Relaxed point defects in Cu2HgGeTeSe3 (Cm)

Each is one defect in a periodic cell, named by the atoms that it adds and removes. Nearby atoms may have rearranged, and its site needn't be the most stable one. Unless it was free, the lattice is the bulk crystal's, which may come from another functional.

Au in place of one Hg atom (AuCu12Ge6Hg5Se18Te6, charge -1), loosely relaxed in r2SCAN+rVV10:
48
Lattice="4.0858 -8.2823 -5.6109 4.2239 -8.2823 5.6123 -8.3097 -8.2823 -0.0013" pbc="T T T"
Se -2.147 -14.379 -4.364
Se 2.018 -10.169 -4.393
Au -2.228 -16.604 -2.953
Ge -2.242 -12.444 -2.951
Hg 2.025 -12.406 -2.88
Ge 1.954 -8.268 -2.889
Se -0.015 -16.597 -1.455
Se -4.075 -12.447 -1.374
Se 4.242 -12.442 -1.368
Se 0.073 -8.302 -1.378
Te -0.232 -20.727 -1.274
Te 3.93 -16.575 -1.275
Te -0.238 -12.428 -1.286
Te -4.378 -8.285 -1.267
Te 3.988 -8.258 -1.31
Te -0.239 -4.131 -1.283
Cu 0.02 -14.661 -0.072
Cu 0.032 -22.913 0.005
Cu 4.18 -18.769 0.001
Cu 0.014 -18.509 -0.033
Cu -4.138 -14.391 0.032
Cu 4.164 -14.394 0.031
Cu -4.129 -10.492 -0.002
Cu 4.203 -10.441 -0.047
Cu 0.022 -10.252 0.016
Cu 0.012 -6.326 -0.019
Cu 0.022 -1.961 0.035
Cu -4.159 -6.108 0.058
Se 2.088 -18.797 1.187
Se -2.057 -18.454 1.197
Se 6.253 -14.658 1.207
Se -2.038 -14.646 1.192
Se 2.066 -14.318 1.191
Se -6.203 -10.48 1.209
Se 2.125 -10.499 1.172
Se -2.063 -10.172 1.211
Se -2.053 -6.377 1.213
Se 2.079 -6.028 1.196
Ge -2.162 -16.549 2.688
Hg 2.086 -16.549 2.71
Hg -2.066 -12.399 2.73
Ge 1.972 -12.403 2.679
Hg 6.242 -12.406 2.724
Ge -2.203 -8.276 2.719
Hg 2.075 -8.266 2.701
Ge 1.992 -4.105 2.666
Se -4.017 -16.59 4.23
Se 0.14 -12.459 4.258

Au in place of one Hg atom (AuCu12Ge6Hg5Se18Te6, atomic moments summing to 0.8 μB), relaxed in r2SCAN+rVV10:
48
Lattice="4.0858 -8.2823 -5.6109 4.2239 -8.2823 5.6123 -8.3097 -8.2823 -0.0013" pbc="T T T"
Se 2.019 -10.165 -4.386
Se -2.149 -14.384 -4.347
Ge -2.256 -12.431 -2.952
Au -2.191 -16.612 -2.947
Hg 2.021 -12.411 -2.887
Ge 1.944 -8.253 -2.893
Se -0.011 -16.591 -1.456
Se -4.086 -12.452 -1.373
Se 4.233 -12.443 -1.371
Se 0.067 -8.303 -1.379
Te -0.224 -20.726 -1.265
Te 3.924 -16.577 -1.266
Te -0.238 -12.428 -1.296
Te -4.381 -8.287 -1.27
Te 4 -8.262 -1.325
Te -0.231 -4.138 -1.275
Cu 0.024 -14.653 -0.061
Cu 4.196 -10.443 -0.052
Cu 0.035 -22.925 0.005
Cu 4.183 -18.778 0
Cu 0.021 -18.499 -0.039
Cu -4.134 -14.396 0.025
Cu 4.167 -14.391 0.026
Cu -4.136 -10.495 -0.001
Cu 0.02 -10.252 0.013
Cu 0.019 -6.337 -0.012
Cu 0.028 -1.963 0.041
Cu -4.172 -6.111 0.06
Se 2.089 -18.786 1.185
Se -2.059 -18.454 1.192
Se -2.039 -14.648 1.192
Se 6.254 -14.647 1.203
Se 2.072 -14.312 1.196
Se -6.195 -10.476 1.219
Se 2.12 -10.497 1.166
Se -2.064 -10.176 1.207
Se -2.056 -6.376 1.202
Se 2.085 -6.026 1.198
Ge -2.165 -16.553 2.686
Hg 2.079 -16.544 2.715
Hg -2.068 -12.399 2.73
Ge 1.968 -12.392 2.681
Hg 6.236 -12.398 2.72
Ge -2.199 -8.273 2.706
Hg 2.069 -8.269 2.701
Ge 1.993 -4.111 2.679
Se -4.019 -16.598 4.23
Se 0.137 -12.465 4.258

One interstitial H atom (Cu12Ge6HHg6Se18Te6, charge +1), loosely relaxed in r2SCAN+rVV10:
49
Lattice="4.0858 -8.2823 -5.6109 4.2239 -8.2823 5.6123 -8.3097 -8.2823 -0.0013" pbc="T T T"
H -3.07 -14.292 -5.061
Se 2.065 -10.2 -4.416
Se -1.839 -14.35 -4.202
Hg 2.071 -12.427 -2.9
Ge 1.94 -8.306 -2.935
Hg -2.138 -16.84 -2.785
Ge -2.185 -12.3 -2.849
Se 0.118 -16.615 -1.381
Se -4.052 -12.46 -1.36
Se 4.272 -12.458 -1.365
Se 0.102 -8.373 -1.392
Te -0.168 -20.706 -1.287
Te 3.959 -16.571 -1.257
Te -4.356 -8.306 -1.274
Te 3.933 -8.284 -1.265
Te -0.192 -4.225 -1.271
Te -0.162 -12.445 -1.249
Cu -0.436 -23.012 -0.395
Cu 4.237 -18.765 -0.013
Cu 0.037 -14.661 -0.011
Cu -4.125 -14.392 0.036
Cu 4.183 -14.389 0.035
Cu -4.047 -10.49 -0.015
Cu 4.227 -10.489 -0.02
Cu 0.078 -10.276 0.047
Cu 0.065 -6.429 -0.034
Cu -4.017 -6.12 -0.041
Cu 0.083 -18.53 0.055
Cu 0.062 -2.068 0.056
Se 2.168 -18.778 1.189
Se -2.018 -18.45 1.18
Se -2.034 -14.662 1.182
Se 2.094 -14.326 1.186
Se -6.139 -10.601 1.156
Se 2.164 -10.542 1.201
Se -2.009 -10.195 1.209
Se -1.981 -6.392 1.201
Se 2.107 -6.089 1.203
Se 6.234 -14.626 1.266
Ge -2.122 -16.554 2.674
Hg 2.11 -16.521 2.722
Hg -2.004 -12.438 2.704
Ge 2.034 -12.437 2.688
Ge -2.113 -8.295 2.689
Hg 2.088 -8.325 2.711
Ge 2.016 -4.192 2.686
Hg -2.04 -20.593 2.755
Se -3.972 -16.732 4.216
Se 0.188 -12.441 4.232

One interstitial H atom (Cu12Ge6HHg6Se18Te6, charge -1), loosely relaxed in r2SCAN+rVV10:
49
Lattice="4.0858 -8.2823 -5.6109 4.2239 -8.2823 5.6123 -8.3097 -8.2823 -0.0013" pbc="T T T"
Se -2.151 -14.307 -4.44
Se 2.068 -10.198 -4.413
Hg -2.107 -16.535 -2.925
Ge -2.23 -12.418 -2.946
Ge 1.974 -8.299 -2.927
Hg 2.088 -12.397 -2.745
Te -0.45 -20.698 -1.443
Se 0.102 -16.6 -1.391
Se -4.06 -12.445 -1.381
Se 0.091 -8.364 -1.42
Te -0.24 -12.46 -1.279
Te -4.338 -8.275 -1.267
Te 3.983 -8.315 -1.267
Te -0.211 -4.145 -1.288
Te 3.935 -16.57 -1.242
Se 4.236 -12.438 -1.154
Cu 0.031 -22.792 -0.112
Cu 0.022 -18.614 -0.092
Cu 0.053 -6.397 -0.071
Cu 4.217 -18.778 0.006
Cu 0.04 -14.658 -0.012
Cu -4.043 -14.399 -0.007
Cu -4.037 -10.479 -0.021
Cu 0.03 -10.281 0.014
Cu 0.073 -1.901 -0.041
Cu 4.181 -14.429 0.124
Cu 4.188 -10.441 0.131
Cu -4.116 -6.107 0.054
Se 2.097 -18.824 1.146
Se -6.137 -10.423 1.118
Se 2.15 -6.117 1.094
Se -2.003 -18.445 1.213
Se 6.313 -14.678 1.198
Se -2 -14.63 1.231
Se 2.071 -14.333 1.244
Se -2.013 -10.199 1.239
Se -2.014 -6.357 1.208
Se 2.085 -10.491 1.253
H 0.079 -4.142 1.559
Ge 1.455 -4.13 2.368
Hg 2.099 -16.621 2.693
Ge -2.126 -16.54 2.689
Ge 1.992 -12.416 2.704
Hg 6.25 -12.422 2.696
Ge -2.134 -8.267 2.674
Hg 2.061 -8.191 2.734
Hg -2.167 -12.405 2.887
Se -3.999 -16.531 4.195
Se 0.151 -12.457 4.252
